Relaxed crystal structures

Ba2CaMoO6 (Fm-3m), relaxed in PBE:
{"group": "Fm-3m", "cell": {"a": 8.45}, "sites": [["Ba", "8c", 0.25, 0.25, 0.25], ["Ca", "4a", 0, 0, 0], ["Mo", "4b", 0.5, 0.5, 0.5], ["O", "24e", 0.2712, 0, 0]]}

Ba2ZnWO6 (Fm-3m), relaxed in PBE:
{"group": "Fm-3m", "cell": {"a": 8.198}, "sites": [["Ba", "8c", 0.25, 0.25, 0.25], ["Zn", "4a", 0, 0, 0], ["W", "4b", 0.5, 0.5, 0.5], ["O", "24e", 0.2632, 0, 0]]}

Sr2GaTaO6 (Fm-3m), relaxed in PBE:
{"group": "Fm-3m", "cell": {"a": 7.971}, "sites": [["Sr", "8c", 0.25, 0.25, 0.25], ["Ga", "4a", 0, 0, 0], ["Ta", "4b", 0.5, 0.5, 0.5], ["O", "24e", 0.2505, 0, 0]]}

Sr2InTaO6 (Fm-3m), relaxed in PBE:
{"group": "Fm-3m", "cell": {"a": 8.25}, "sites": [["Sr", "8c", 0.25, 0.25, 0.25], ["In", "4a", 0, 0, 0], ["Ta", "4b", 0.5, 0.5, 0.5], ["O", "24e", 0.2594, 0, 0]]}
